Relaxed structures from a DFT study of interstitial H at the stacking fault (4,1) on (0001) in SiC (P63mc); 4H polytype

They can include metastable forms, forms that only their symmetry keeps from distorting, and reference structures, such as a clean host or a free molecule. Many lattices were held, and may come from another functional. Learned potentials proposed many of the starting structures, and made any amorphous part.

A periodic cell with the fault and a point defect at one site (108 C, 1 H and 108 Si atoms, charge +1), relaxed in r2SCAN:
217
Lattice="9.2277 -5.3276 0 0 10.6552 0 0 0 22.6585" pbc="T T T"
Si 6.149 -0.001 -0.002
Si 9.225 -0.004 -0.001
Si 4.612 2.661 0
Si 3.076 5.323 -0.002
Si 4.611 7.986 -0.001
H 1.028 0.496 1.743
C 7.665 -2.645 1.892
C 0.024 0.031 1.854
C 3.067 -0.014 1.905
C 6.15 0.009 1.896
C 1.527 2.658 1.903
C 4.613 2.66 1.897
C 7.704 2.674 1.895
C 0 5.322 1.897
C 3.087 5.317 1.896
C 6.179 5.328 1.896
C 1.541 7.955 1.893
C 4.613 7.987 1.897
Si 4.626 -0.893 2.529
Si 7.682 -0.872 2.528
Si 3.082 1.777 2.537
Si 6.151 1.78 2.526
Si 9.225 1.759 2.53
Si 1.543 4.443 2.527
Si 4.624 4.432 2.526
Si 7.68 4.422 2.547
Si 3.092 7.082 2.528
Si 6.145 7.105 2.529
Si 9.178 -3.453 2.564
Si 1.616 9.654 2.583
C 9.223 -3.55 4.419
C 4.617 -0.89 4.412
C 7.69 -0.887 4.411
C 3.078 1.774 4.413
C 6.155 1.776 4.409
C 1.541 4.438 4.41
C 4.619 4.438 4.409
C 7.705 4.443 4.409
C 0.002 7.099 4.412
C 3.079 7.098 4.412
C 6.153 7.102 4.411
C 1.539 9.757 4.425
Si 1.543 0.89 5.048
Si 4.618 0.886 5.049
Si 6.152 3.549 5.047
Si 3.079 3.552 5.049
Si 7.685 -4.437 5.056
Si 6.155 -1.777 5.05
Si 7.69 0.887 5.051
Si 0.001 3.563 5.056
Si 1.541 6.212 5.05
Si 4.617 6.212 5.051
Si 0 8.866 5.059
Si 3.091 8.868 5.06
C 6.154 -1.778 6.937
C 1.538 0.885 6.932
C 4.616 0.886 6.936
C 7.691 0.886 6.937
C 3.078 3.55 6.935
C 0.002 3.551 6.939
C 6.156 3.551 6.933
C 1.54 6.214 6.937
C 4.616 6.213 6.937
C 7.691 6.213 6.938
C 0.001 8.876 6.939
C 3.079 8.876 6.94
Si 4.617 -0.89 7.567
Si 7.69 -0.889 7.568
Si 0.001 1.774 7.566
Si 3.078 1.774 7.564
Si 6.154 1.774 7.565
Si 1.541 4.438 7.567
Si 4.616 4.438 7.565
Si 7.691 4.438 7.568
Si 0.001 7.099 7.568
Si 3.078 7.099 7.568
Si 6.152 7.102 7.567
Si 1.54 9.765 7.567
C 1.539 -0.89 9.448
C 4.615 -0.89 9.448
C 7.691 -0.89 9.449
C 0.001 1.774 9.447
C 3.077 1.774 9.446
C 6.153 1.774 9.447
C 1.54 4.438 9.449
C 4.616 4.437 9.447
C 7.691 4.438 9.449
C 0.001 7.101 9.449
C 3.077 7.102 9.449
C 6.153 7.102 9.449
Si 7.691 -2.666 10.077
Si 3.077 -0.002 10.077
Si 6.153 -0.001 10.077
Si 1.539 2.661 10.076
Si 4.615 2.661 10.076
Si 7.691 2.662 10.077
Si 0.001 5.325 10.077
Si 3.078 5.326 10.077
Si 6.153 5.326 10.077
Si 1.539 7.989 10.077
Si 4.615 7.99 10.077
Si 0.001 10.653 10.077
C 7.691 -2.666 11.962
C 3.076 -0.002 11.961
C 6.152 -0.002 11.961
C 1.539 2.662 11.961
C 4.614 2.662 11.961
C 7.69 2.662 11.962
C 0.001 5.326 11.962
C 3.077 5.326 11.961
C 6.152 5.326 11.962
C 1.539 7.99 11.962
C 4.614 7.99 11.961
C 0.001 10.654 11.962
Si 6.152 -1.778 12.587
Si 1.539 0.886 12.587
Si 4.614 0.886 12.587
Si 7.69 0.886 12.587
Si 0.001 3.55 12.587
Si 3.077 3.55 12.587
Si 6.152 3.549 12.586
Si 1.539 6.214 12.587
Si 4.614 6.214 12.587
Si 7.69 6.214 12.587
Si 0.001 8.877 12.587
Si 3.077 8.878 12.587
C 6.152 -1.777 14.474
C 1.538 0.886 14.474
C 4.613 0.886 14.474
C 7.69 0.886 14.474
C 6.151 3.55 14.474
C 0 3.55 14.474
C 3.076 3.55 14.474
C 1.538 6.214 14.474
C 4.614 6.214 14.474
C 7.69 6.214 14.474
C 0 8.877 14.474
C 3.076 8.878 14.474
Si 4.614 -0.89 15.102
Si 7.69 -0.89 15.102
Si 0 1.774 15.102
Si 3.076 1.775 15.102
Si 6.152 1.774 15.101
Si 1.538 4.438 15.102
Si 4.613 4.438 15.101
Si 7.689 4.438 15.101
Si 0 7.101 15.101
Si 3.076 7.102 15.102
Si 6.152 7.102 15.101
Si 1.538 9.766 15.102
C 4.613 -0.89 16.997
C 7.689 -0.89 16.996
C -0.001 1.774 16.996
C 3.075 1.774 16.997
C 6.15 1.773 16.996
C 1.537 4.437 16.997
C 4.612 4.438 16.996
C 7.688 4.437 16.995
C -0.001 7.101 16.996
C 3.075 7.101 16.997
C 6.15 7.102 16.996
C 1.537 9.765 16.996
Si 6.151 -1.778 17.621
Si 9.227 -1.777 17.619
Si 1.537 0.886 17.62
Si 4.613 0.886 17.622
Si 7.689 0.886 17.62
Si 3.075 3.549 17.622
Si 6.149 3.549 17.618
Si 9.227 3.549 17.618
Si 1.537 6.213 17.621
Si 4.613 6.213 17.621
Si 7.688 6.214 17.618
Si 3.075 8.877 17.62
C 6.15 -1.779 19.519
C 9.226 -1.776 19.517
C 1.536 0.885 19.519
C 4.612 0.884 19.52
C 7.687 0.886 19.518
C 3.074 3.548 19.521
C 6.146 3.547 19.514
C 9.225 3.548 19.515
C 1.536 6.213 19.518
C 4.612 6.212 19.518
C 7.687 6.213 19.515
C 3.075 8.876 19.518
Si 9.224 -3.55 20.126
Si 4.612 -0.891 20.137
Si 7.687 -0.889 20.136
Si 3.074 1.772 20.139
Si 6.149 1.773 20.136
Si 9.226 1.772 20.134
Si 1.536 4.438 20.137
Si 4.611 4.437 20.137
Si 7.682 4.434 20.12
Si 3.074 7.1 20.136
Si 6.149 7.101 20.135
Si 1.537 9.762 20.128
C 9.22 -3.552 22.023
C 4.611 -0.893 22.032
C 7.687 -0.889 22.029
C 3.072 1.77 22.037
C 6.149 1.773 22.031
C 9.225 1.771 22.03
C 1.535 4.437 22.031
C 4.612 4.436 22.031
C 7.674 4.429 22.015
C 3.074 7.099 22.03
C 6.149 7.1 22.03
C 1.532 9.761 22.028
Si 7.681 -2.661 22.65
Si 9.201 5.317 22.575
Si 1.536 7.981 22.649
Si 3.076 -0.009 22.652
Si 1.534 2.664 22.653
Si 7.688 2.657 22.652
Si 6.147 5.326 22.653

A periodic cell with the fault and a point defect at one site (108 C, 1 H and 108 Si atoms, charge +1), relaxed in r2SCAN:
217
Lattice="9.2277 -5.3276 0 0 10.6552 0 0 0 22.6585" pbc="T T T"
C 0.034 0.01 1.847
H 0.963 0.614 1.756
C 7.659 -2.644 1.886
C 3.064 -0.01 1.897
C 6.147 0.012 1.889
C 9.224 -0.001 1.89
C 1.521 2.661 1.898
C 4.61 2.663 1.891
C 7.703 2.683 1.889
C 3.082 5.32 1.889
C 6.169 5.333 1.889
C 1.54 7.957 1.885
C 4.608 7.992 1.89
Si 4.619 -0.888 2.521
Si 7.678 -0.866 2.521
Si 3.08 1.778 2.53
Si 6.149 1.785 2.52
Si 9.224 1.766 2.523
Si 1.539 4.449 2.522
Si 4.617 4.436 2.52
Si 7.671 4.435 2.542
Si 3.086 7.086 2.521
Si 6.136 7.108 2.524
Si 9.167 -3.433 2.572
Si 1.6 9.668 2.561
C 9.218 -3.548 4.417
C 4.613 -0.887 4.404
C 7.687 -0.885 4.405
C 3.074 1.776 4.406
C 6.152 1.779 4.403
C 9.226 1.775 4.405
C 1.537 4.44 4.404
C 4.615 4.44 4.403
C 7.699 4.448 4.404
C 3.075 7.101 4.404
C 6.148 7.105 4.405
C 1.535 9.76 4.413
Si 6.15 -1.774 5.043
Si 1.541 0.889 5.041
Si 4.614 0.888 5.042
Si 7.687 0.89 5.044
Si 3.076 3.554 5.043
Si 6.148 3.551 5.042
Si 1.537 6.215 5.043
Si 4.611 6.214 5.044
Si 9.225 -1.761 5.053
Si 9.225 3.543 5.051
Si 7.677 6.22 5.052
Si 3.085 8.872 5.05
C 6.15 -1.776 6.93
C 9.225 -1.775 6.934
C 1.534 0.887 6.926
C 4.612 0.888 6.929
C 7.687 0.888 6.93
C 3.074 3.552 6.929
C 6.152 3.553 6.928
C 9.225 3.551 6.932
C 1.535 6.215 6.93
C 4.611 6.215 6.93
C 7.686 6.216 6.933
C 3.075 8.878 6.932
Si 9.225 -3.552 7.561
Si 4.613 -0.888 7.561
Si 7.686 -0.887 7.561
Si 3.074 1.776 7.558
Si 6.15 1.776 7.559
Si 9.225 1.774 7.561
Si 1.537 4.44 7.561
Si 4.612 4.44 7.559
Si 7.687 4.439 7.562
Si 3.073 7.101 7.561
Si 6.147 7.104 7.561
Si 1.536 9.766 7.56
C 9.225 -3.553 9.441
C 4.611 -0.889 9.442
C 7.687 -0.889 9.442
C 3.072 1.775 9.44
C 6.149 1.776 9.441
C 9.224 1.775 9.442
C 1.535 4.439 9.442
C 4.611 4.438 9.441
C 7.687 4.439 9.442
C 3.073 7.102 9.442
C 6.149 7.103 9.442
C 1.535 9.767 9.441
Si 7.687 -2.665 10.071
Si 3.073 -0.001 10.071
Si 6.149 0 10.071
Si 9.225 -0.001 10.071
Si 1.535 2.663 10.071
Si 4.611 2.663 10.07
Si 7.686 2.663 10.071
Si 3.073 5.326 10.071
Si 6.149 5.326 10.071
Si 9.225 5.327 10.072
Si 1.535 7.991 10.071
Si 4.611 7.991 10.071
C 7.687 -2.665 11.956
C 3.073 -0.001 11.956
C 6.149 -0.001 11.956
C 9.224 -0.001 11.956
C 1.535 2.663 11.956
C 4.611 2.663 11.955
C 7.687 2.663 11.956
C 3.073 5.327 11.956
C 6.149 5.327 11.956
C 9.225 5.327 11.956
C 1.535 7.991 11.956
C 4.611 7.99 11.956
Si 6.148 -1.777 12.581
Si 9.225 -1.777 12.581
Si 1.535 0.887 12.582
Si 4.61 0.887 12.581
Si 7.687 0.887 12.581
Si 3.073 3.551 12.581
Si 6.149 3.551 12.581
Si 9.225 3.551 12.581
Si 1.535 6.214 12.581
Si 4.611 6.214 12.581
Si 7.687 6.215 12.581
Si 3.073 8.878 12.581
C 6.149 -1.777 14.468
C 9.224 -1.777 14.469
C 1.535 0.887 14.469
C 4.61 0.886 14.468
C 7.687 0.887 14.469
C 3.073 3.55 14.468
C 6.148 3.55 14.468
C 9.224 3.55 14.469
C 1.535 6.214 14.468
C 4.611 6.214 14.468
C 7.686 6.215 14.468
C 3.073 8.878 14.468
Si 9.224 -3.553 15.096
Si 4.611 -0.889 15.096
Si 7.686 -0.889 15.097
Si 3.073 1.774 15.097
Si 6.148 1.774 15.096
Si 9.225 1.774 15.096
Si 1.535 4.438 15.096
Si 4.61 4.438 15.096
Si 7.686 4.438 15.095
Si 3.073 7.102 15.096
Si 6.148 7.102 15.096
Si 1.535 9.766 15.096
C 9.224 -3.554 16.991
C 4.61 -0.89 16.991
C 7.686 -0.89 16.991
C 3.072 1.774 16.991
C 6.148 1.773 16.991
C 9.224 1.773 16.99
C 1.534 4.437 16.991
C 4.609 4.438 16.99
C 7.685 4.437 16.99
C 3.072 7.101 16.991
C 6.147 7.102 16.99
C 1.534 9.765 16.991
Si 6.148 -1.778 17.615
Si 9.224 -1.777 17.614
Si 1.535 0.886 17.614
Si 4.61 0.886 17.617
Si 7.686 0.886 17.615
Si 3.072 3.549 17.616
Si 6.146 3.549 17.612
Si 9.224 3.549 17.612
Si 1.534 6.213 17.615
Si 4.61 6.213 17.615
Si 7.685 6.214 17.612
Si 3.073 8.877 17.614
C 6.147 -1.778 19.513
C 9.223 -1.776 19.512
C 1.533 0.885 19.513
C 4.609 0.885 19.515
C 7.684 0.886 19.513
C 3.071 3.549 19.514
C 6.144 3.548 19.509
C 9.223 3.548 19.51
C 1.534 6.213 19.513
C 4.609 6.213 19.512
C 7.684 6.214 19.509
C 3.073 8.876 19.511
Si 9.222 -3.551 20.121
Si 4.61 -0.891 20.131
Si 7.684 -0.889 20.13
Si 3.071 1.774 20.132
Si 6.147 1.773 20.131
Si 9.223 1.772 20.128
Si 1.534 4.438 20.131
Si 4.609 4.438 20.13
Si 7.68 4.434 20.114
Si 3.072 7.1 20.13
Si 6.146 7.102 20.128
Si 1.536 9.762 20.12
C 9.218 -3.555 22.02
C 4.609 -0.891 22.026
C 7.684 -0.889 22.023
C 3.069 1.773 22.03
C 6.147 1.775 22.025
C 9.222 1.773 22.023
C 1.532 4.438 22.026
C 4.61 4.438 22.025
C 7.672 4.43 22.009
C 3.073 7.1 22.023
C 6.146 7.102 22.023
C 1.532 9.759 22.018
Si 7.679 -2.662 22.643
Si 3.073 -0.006 22.647
Si 1.53 2.666 22.646
Si 7.685 2.659 22.646
Si 6.145 5.328 22.646
Si 9.204 5.311 22.57
Si 1.535 7.981 22.643
Si 6.147 0.001 22.65
Si 9.222 -0.002 22.651
Si 4.61 2.663 22.652
Si 3.073 5.324 22.65
Si 4.608 7.989 22.651

A periodic cell with the fault and a point defect at one site (108 C, 1 H and 108 Si atoms, charge +1), relaxed in r2SCAN:
217
Lattice="9.2277 -5.3276 0 0 10.6552 0 0 0 22.6585" pbc="T T T"
C 7.679 -2.666 1.891
C 3.065 -0.029 1.878
C 6.147 -0.005 1.892
C 9.222 -0.004 1.895
C 1.507 2.67 1.878
C 4.598 2.656 1.887
C 7.679 2.66 1.894
C 3.068 5.328 1.892
C 6.142 5.322 1.895
C 9.218 5.324 1.89
C 1.529 7.985 1.891
C 4.607 7.99 1.895
Si 3.02 1.744 2.321
Si 9.204 -3.558 2.51
Si 4.619 -0.895 2.519
Si 7.686 -0.892 2.518
Si 6.153 1.763 2.515
Si 9.22 1.773 2.517
Si 1.533 4.449 2.519
Si 4.602 4.45 2.515
Si 7.68 4.435 2.518
Si 3.069 7.105 2.518
Si 6.144 7.101 2.517
Si 1.519 9.752 2.51
H 3.866 2.254 3.755
C 6.155 -3.553 4.405
C 1.545 -0.882 4.396
C 4.615 -0.893 4.41
C 7.688 -0.887 4.406
C 0.006 1.782 4.396
C 6.146 1.772 4.411
C 9.227 1.781 4.405
C 1.532 4.445 4.41
C 4.606 4.439 4.412
C 7.687 4.44 4.405
C 3.074 7.105 4.406
C 3.122 1.804 4.452
Si 6.158 -1.783 5.045
Si 9.223 -1.769 5.045
Si 1.516 0.878 5.021
Si 7.695 0.889 5.044
Si 9.224 3.555 5.041
Si 1.533 6.227 5.045
Si 4.616 6.223 5.044
Si 7.689 6.214 5.041
Si 3.078 8.875 5.045
Si 4.664 0.84 5.103
Si 3.058 3.624 5.106
Si 6.153 3.554 5.051
C 7.695 -4.437 6.929
C 3.079 -1.774 6.932
C 6.154 -1.775 6.934
C 1.554 0.899 6.906
C 7.692 0.892 6.933
C 0.001 3.557 6.933
C 6.152 3.554 6.938
C 1.538 6.219 6.934
C 4.617 6.219 6.933
C 0.003 8.885 6.93
C 4.623 0.883 6.961
C 3.075 3.565 6.963
Si 6.156 -3.55 7.563
Si 1.544 -0.885 7.555
Si 4.617 -0.898 7.577
Si 7.69 -0.884 7.564
Si 0.004 1.782 7.555
Si 3.081 1.78 7.571
Si 6.163 1.781 7.575
Si 4.623 4.45 7.576
Si 7.694 4.443 7.563
Si 1.53 4.45 7.577
Si 0.002 7.109 7.563
Si 3.078 7.105 7.564
C 6.154 -3.551 9.445
C 1.54 -0.882 9.438
C 7.69 -0.885 9.445
C 0.004 1.777 9.439
C 3.076 1.778 9.447
C 7.691 4.442 9.445
C 0.001 7.107 9.445
C 3.077 7.105 9.445
C 4.615 -0.89 9.453
C 6.154 1.778 9.452
C 1.536 4.444 9.453
C 4.616 4.443 9.452
Si 4.615 -2.665 10.079
Si 7.692 -2.662 10.073
Si 0.001 0.002 10.073
Si 3.076 0.001 10.077
Si 6.153 0.001 10.079
Si 9.226 0.005 10.079
Si 1.537 2.666 10.077
Si 4.616 2.666 10.079
Si 7.692 2.667 10.078
Si 3.076 5.331 10.079
Si 6.155 5.33 10.078
Si 1.539 7.995 10.073
C 4.614 -2.664 11.961
C 7.691 -2.663 11.957
C 0 0.002 11.957
C 3.075 0.001 11.96
C 6.152 0.001 11.961
C 9.226 0.003 11.961
C 1.537 2.665 11.96
C 4.613 2.665 11.961
C 7.69 2.666 11.961
C 3.075 5.329 11.961
C 6.152 5.329 11.961
C 1.538 7.994 11.957
Si 7.69 -4.439 12.586
Si 3.076 -1.775 12.586
Si 6.152 -1.776 12.586
Si 1.537 0.889 12.586
Si 4.613 0.889 12.587
Si 7.689 0.89 12.588
Si -0.001 3.553 12.586
Si 3.075 3.553 12.587
Si 6.152 3.553 12.587
Si 1.537 6.218 12.586
Si 4.614 6.216 12.588
Si 0 8.881 12.585
C 7.689 -4.44 14.471
C 3.075 -1.776 14.472
C 6.151 -1.776 14.472
C 9.226 -1.776 14.472
C 1.537 0.888 14.472
C 4.612 0.888 14.473
C 7.688 0.888 14.473
C 3.074 3.552 14.473
C 6.15 3.552 14.472
C 1.537 6.216 14.472
C 4.613 6.215 14.473
C -0.001 8.88 14.471
Si 6.151 -3.552 15.101
Si 9.226 -3.552 15.101
Si 1.537 -0.888 15.101
Si 4.612 -0.888 15.101
Si 7.688 -0.888 15.101
Si 3.074 1.776 15.101
Si 6.15 1.776 15.102
Si 9.226 1.776 15.101
Si 1.536 4.44 15.101
Si 4.612 4.44 15.102
Si 7.688 4.44 15.101
Si 3.074 7.104 15.101
C 9.225 -3.552 16.994
C 4.612 -0.889 16.994
C 7.687 -0.889 16.994
C 3.073 1.775 16.994
C 6.149 1.775 16.995
C 9.225 1.775 16.994
C 1.535 4.44 16.994
C 4.611 4.439 16.995
C 7.687 4.439 16.994
C 3.073 7.103 16.994
C 6.149 7.103 16.994
C 1.535 9.766 16.994
Si 6.149 -1.777 17.619
Si 9.225 -1.776 17.619
Si 1.535 0.887 17.618
Si 4.611 0.887 17.619
Si 7.687 0.887 17.619
Si 3.073 3.551 17.619
Si 6.149 3.551 17.619
Si 9.224 3.551 17.619
Si 1.535 6.216 17.619
Si 4.611 6.215 17.62
Si 7.686 6.214 17.619
Si 3.073 8.879 17.619
C 6.149 -1.778 19.515
C 9.223 -1.777 19.515
C 1.533 0.886 19.515
C 4.609 0.886 19.516
C 7.686 0.886 19.515
C 9.222 3.549 19.515
C 3.071 3.551 19.516
C 6.147 3.55 19.516
C 1.534 6.216 19.515
C 4.609 6.215 19.515
C 7.684 6.213 19.515
C 3.072 8.878 19.515
Si 9.22 -3.554 20.129
Si 4.611 -0.891 20.13
Si 7.685 -0.889 20.134
Si 3.07 1.774 20.129
Si 6.148 1.774 20.132
Si 9.222 1.774 20.135
Si 1.533 4.441 20.13
Si 4.61 4.44 20.132
Si 7.685 4.438 20.134
Si 3.071 7.102 20.134
Si 6.147 7.102 20.135
Si 1.531 9.764 20.129
C 9.217 -3.555 22.022
C 4.611 -0.893 22.023
C 7.684 -0.89 22.027
C 3.068 1.772 22.029
C 6.147 1.773 22.026
C 9.22 1.773 22.028
C 1.531 4.442 22.023
C 4.608 4.44 22.026
C 7.683 4.437 22.027
C 3.07 7.102 22.027
C 6.145 7.101 22.027
C 1.528 9.761 22.022
Si 3.069 -0.018 22.627
Si 1.518 2.669 22.627
Si 4.615 2.666 22.633
Si 9.219 5.324 22.65
Si 7.68 -2.665 22.652
Si 6.147 -0.004 22.651
Si 9.22 -0.001 22.654
Si 7.684 2.662 22.653
Si 3.069 5.327 22.651
Si 6.146 5.326 22.653
Si 1.53 7.986 22.652
Si 4.608 7.987 22.654

A periodic cell with the fault and a point defect at one site (108 C, 1 H and 108 Si atoms, charge +1), relaxed in r2SCAN:
217
Lattice="9.2277 -5.3276 0 0 10.6552 0 0 0 22.6585" pbc="T T T"
C 4.615 -2.665 1.891
C 7.694 -2.668 1.899
C 0.002 -0.002 1.896
C 3.077 -0.002 1.896
C 6.153 -0.002 1.891
C 1.539 2.661 1.897
C 4.613 2.661 1.897
C 7.691 2.662 1.891
C 0.001 5.325 1.89
C 3.077 5.325 1.89
C 6.153 5.326 1.891
C 1.539 7.991 1.895
Si 4.617 -0.89 2.508
Si 7.691 -0.889 2.509
Si 0.005 1.772 2.515
Si 3.075 1.773 2.511
Si 6.154 1.773 2.509
Si 1.539 4.44 2.508
Si 4.615 4.439 2.508
Si 7.689 4.437 2.508
Si 0 7.1 2.507
Si 3.078 7.1 2.507
Si 6.153 7.101 2.509
Si 1.539 9.765 2.508
C 6.154 -3.553 4.401
C 4.617 -0.89 4.402
C 7.691 -0.891 4.401
C 0.01 1.768 4.428
C 3.075 1.771 4.422
C 6.154 1.774 4.4
C 1.539 4.44 4.402
C 4.616 4.438 4.399
C 7.689 4.438 4.402
C 0 7.099 4.398
C 3.078 7.099 4.399
C 1.54 9.761 4.415
Si 6.155 -1.779 5.03
Si 1.547 0.871 5.005
Si 4.625 0.884 5.027
Si 7.69 0.885 5.027
Si 6.151 3.549 5.029
Si 9.218 3.541 5.018
Si 0.001 3.559 5.03
Si 3.078 3.561 5.025
Si 1.539 6.215 5.028
Si 4.617 6.213 5.027
Si 7.684 6.211 5.031
Si 3.086 8.868 5.019
C 6.149 -1.773 6.926
C 9.221 -1.754 6.923
C 4.623 0.889 6.922
C 7.686 0.889 6.923
C 9.207 3.536 6.915
C 3.082 3.581 6.919
C 6.152 3.554 6.925
C 1.537 6.218 6.925
C 4.617 6.219 6.924
C 7.678 6.216 6.924
C 3.088 8.868 6.916
C 1.53 0.924 6.974
Si 3.158 1.846 7.546
Si 1.529 9.619 7.543
Si 6.142 -3.545 7.556
Si 9.156 -3.497 7.552
Si 4.619 -0.885 7.558
Si 7.679 -0.877 7.556
Si 6.162 1.782 7.556
Si 9.22 1.756 7.556
Si 1.536 4.45 7.558
Si 7.68 4.442 7.558
Si 4.626 4.454 7.556
Si 3.082 7.086 7.555
H 1.635 0.681 8.056
C 6.152 -3.551 9.44
C 9.225 -3.549 9.432
C 4.617 -0.89 9.438
C 7.689 -0.887 9.44
C 3.079 1.78 9.428
C 6.153 1.776 9.439
C 9.227 1.775 9.439
C 1.538 4.443 9.439
C 4.615 4.441 9.439
C 7.687 4.438 9.438
C 3.078 7.103 9.439
C 1.537 9.761 9.424
Si 4.615 -2.666 10.074
Si 7.684 -2.66 10.077
Si 3.089 -0.004 10.072
Si 6.154 0.001 10.074
Si 9.226 0 10.074
Si 1.538 2.674 10.071
Si 4.621 2.668 10.076
Si 7.689 2.663 10.074
Si 3.078 5.327 10.074
Si 6.151 5.329 10.074
Si 9.216 5.324 10.071
Si 1.539 7.978 10.077
C 3.075 0 11.95
C 4.614 -2.664 11.955
C 7.69 -2.664 11.956
C 0.002 0 11.95
C 6.152 0 11.955
C 1.539 2.663 11.951
C 4.614 2.664 11.955
C 7.69 2.664 11.955
C 0 5.328 11.955
C 3.077 5.327 11.955
C 6.152 5.327 11.955
C 1.538 7.992 11.955
Si 7.69 -4.44 12.585
Si 3.077 -1.777 12.585
Si 6.152 -1.776 12.586
Si 1.538 0.889 12.583
Si 4.615 0.888 12.585
Si 7.69 0.888 12.586
Si 0 3.552 12.585
Si 3.076 3.552 12.586
Si 6.153 3.552 12.586
Si 1.538 6.214 12.586
Si 4.614 6.215 12.586
Si -0.001 8.879 12.585
C 7.691 -4.441 14.468
C 3.076 -1.776 14.468
C 6.152 -1.777 14.469
C 1.539 0.887 14.466
C 4.614 0.887 14.467
C 7.69 0.887 14.468
C 0.001 3.551 14.468
C 3.076 3.551 14.468
C 6.152 3.551 14.469
C 1.538 6.215 14.469
C 4.615 6.215 14.469
C 0.001 8.879 14.467
Si 6.153 -3.553 15.102
Si 1.538 -0.888 15.101
Si 4.615 -0.889 15.101
Si 7.69 -0.889 15.101
Si 0.001 1.775 15.101
Si 3.076 1.775 15.101
Si 6.152 1.775 15.101
Si 1.538 4.439 15.102
Si 4.614 4.439 15.102
Si 7.69 4.439 15.102
Si 0 7.103 15.101
Si 3.077 7.103 15.101
C 6.153 -3.553 16.992
C 1.539 -0.889 16.991
C 4.615 -0.889 16.992
C 7.691 -0.889 16.992
C 0.001 1.775 16.991
C 3.076 1.775 16.991
C 6.152 1.775 16.992
C 1.539 4.439 16.992
C 4.614 4.439 16.992
C 7.691 4.439 16.992
C 0.001 7.102 16.992
C 3.077 7.102 16.992
Si 7.691 -4.441 17.621
Si 3.077 -1.777 17.621
Si 6.153 -1.777 17.621
Si 1.539 0.887 17.621
Si 4.614 0.887 17.621
Si 7.69 0.887 17.622
Si 0.001 3.55 17.621
Si 3.077 3.551 17.621
Si 6.152 3.55 17.621
Si 1.539 6.215 17.622
Si 4.615 6.214 17.622
Si 0.001 8.878 17.621
C 7.691 -4.441 19.515
C 3.077 -1.777 19.514
C 6.152 -1.777 19.515
C 1.539 0.887 19.515
C 4.614 0.887 19.514
C 7.691 0.887 19.515
C 0.001 3.55 19.515
C 3.077 3.55 19.515
C 6.153 3.551 19.515
C 1.539 6.215 19.515
C 4.615 6.214 19.515
C 0.001 8.879 19.514
Si 6.153 -3.553 20.137
Si 1.539 -0.889 20.137
Si 4.614 -0.889 20.137
Si 7.691 -0.889 20.137
Si 0.001 1.775 20.137
Si 3.077 1.775 20.137
Si 6.152 1.775 20.137
Si 1.539 4.438 20.136
Si 4.615 4.438 20.137
Si 7.691 4.439 20.137
Si 0.001 7.103 20.137
Si 3.077 7.102 20.137
C 6.154 -3.553 22.028
C 1.539 -0.889 22.028
C 4.614 -0.889 22.027
C 7.691 -0.89 22.027
C 0.002 1.775 22.028
C 3.076 1.775 22.028
C 6.152 1.775 22.027
C 1.539 4.438 22.027
C 4.615 4.438 22.027
C 7.691 4.439 22.027
C 0.001 7.103 22.027
C 3.077 7.102 22.027
Si 4.615 -2.665 22.652
Si 7.692 -2.666 22.655
Si 0.001 -0.001 22.653
Si 3.077 -0.001 22.653
Si 6.153 -0.002 22.652
Si 1.539 2.663 22.654
Si 4.614 2.662 22.654
Si 7.69 2.663 22.652
Si 0.001 5.326 22.652
Si 3.077 5.326 22.652
Si 6.153 5.326 22.652
Si 1.539 7.991 22.653
